Relaxed structures: GeAlAsSe

One point defect at a time was put into GeAlAsSe: As-on-Se antisite; Ge vacancy; As-on-Ge antisite. The perfect cell has 32 atoms. Its lattice was held, and the atoms relaxed.

A neutral As-on-Se antisite in GeAlAsSe (P4/mmm), 32-atom cell, relaxed in PBE (GPAW):
{"group": "I4/mmm", "cell": {"a": 10.946, "c": 10.847}, "sites": [["Al", "4d", 0, 0.5, 0.25], ["Al", "4e", 0, 0, 0.2543], ["Al", "8f", 0.25, 0.25, 0.25], ["As", "2b", 0, 0, 0.5], ["As", "16n", 0, 0.2514, 0.2499], ["Ge", "8i", 0, 0.2512, 0], ["Ge", "8j", 0, 0.2433, 0.5], ["Se", "2a", 0, 0, 0], ["Se", "4c", 0, 0.5, 0], ["Se", "8h", 0.2497, 0.2497, 0]]}

A neutral Ge vacancy in GeAlAsSe (P4/mmm), 32-atom cell, relaxed in PBE (GPAW):
{"group": "I4/mmm", "cell": {"a": 10.946, "c": 10.847}, "sites": [["Al", "16n", 0, 0.2506, 0.2476], ["As", "4d", 0, 0.5, 0.25], ["As", "4e", 0, 0, 0.2655], ["As", "8f", 0.25, 0.25, 0.25], ["Ge", "2b", 0, 0, 0.5], ["Ge", "4c", 0, 0.5, 0], ["Ge", "8h", 0.2463, 0.2463, 0], ["Se", "8i", 0, 0.246, 0], ["Se", "8j", 0, 0.2494, 0.5]]}

A neutral As-on-Ge antisite in GeAlAsSe (P4/mmm), 32-atom cell, relaxed in PBE (GPAW):
{"group": "I4/mmm", "cell": {"a": 10.946, "c": 10.847}, "sites": [["Al", "16n", 0, 0.2502, 0.2505], ["As", "2a", 0, 0, 0], ["As", "4d", 0, 0.5, 0.25], ["As", "4e", 0, 0, 0.2504], ["As", "8f", 0.25, 0.25, 0.25], ["Ge", "2b", 0, 0, 0.5], ["Ge", "4c", 0, 0.5, 0], ["Ge", "8h", 0.2493, 0.2493, 0.5], ["Se", "8i", 0, 0.2484, 0], ["Se", "8j", 0, 0.2503, 0.5]]}
